Relaxed crystal structures

BaTe2O6 (Cmcm), relaxed in PBE:
{"group": "Cmcm", "cell": {"a": 5.665, "b": 13.099, "c": 7.467}, "sites": [["Ba", "4c", 0, 0.2763, 0.25], ["Te", "4a", 0, 0, 0], ["Te", "4c", 0.5, 0.0852, 0.25], ["O", "4c", 0, 0.9516, 0.25], ["O", "4c", 0.5, 0.2263, 0.25], ["O", "16h", 0.2363, 0.1054, 0.0446]]}

BaTiO3 (P4mm), relaxed in PBE:
{"group": "P4mm", "cell": {"a": 3.985, "c": 4.203}, "sites": [["Ba", "1a", 0, 0, 0], ["Ti", "1b", 0.5, 0.5, 0.5172], ["O", "1b", 0.5, 0.5, 0.9483], ["O", "2c", 0.5, 0, 0.4689]]}

Ba4Bi2O9 (P321), relaxed in PBE:
{"group": "P321", "cell": {"a": 6.227, "c": 8.258}, "sites": [["Ba", "1a", 0, 0, 0], ["Ba", "1b", 0, 0, 0.5], ["Ba", "2d", "1/3", "2/3", 0.7711], ["Bi", "2d", "1/3", "2/3", 0.335], ["O", "3f", 0.4414, 0, 0.5], ["O", "6g", 0.1026, 0.7594, 0.2118]]}

BaTe2O7 (Imma), relaxed in PBE:
{"group": "Imma", "cell": {"a": 7.487, "b": 10.489, "c": 7.737}, "sites": [["Ba", "4d", 0.25, 0.25, 0.75], ["Te", "4c", 0.25, 0.25, 0.25], ["Te", "4b", 0, 0, 0.5], ["O", "4e", 0, 0.25, 0.1554], ["O", "8h", 0, 0.425, 0.7153], ["O", "16j", 0.1993, 0.3761, 0.4314]]}

Ba3In2O6 (I4/mmm), relaxed in PBE:
{"group": "I4/mmm", "cell": {"a": 4.247, "c": 21.769}, "sites": [["Ba", "2a", 0, 0, 0], ["Ba", "4e", 0, 0, 0.1832], ["In", "4e", 0, 0, 0.6028], ["O", "8g", 0, 0.5, 0.0838], ["O", "4e", 0, 0, 0.6993]]}
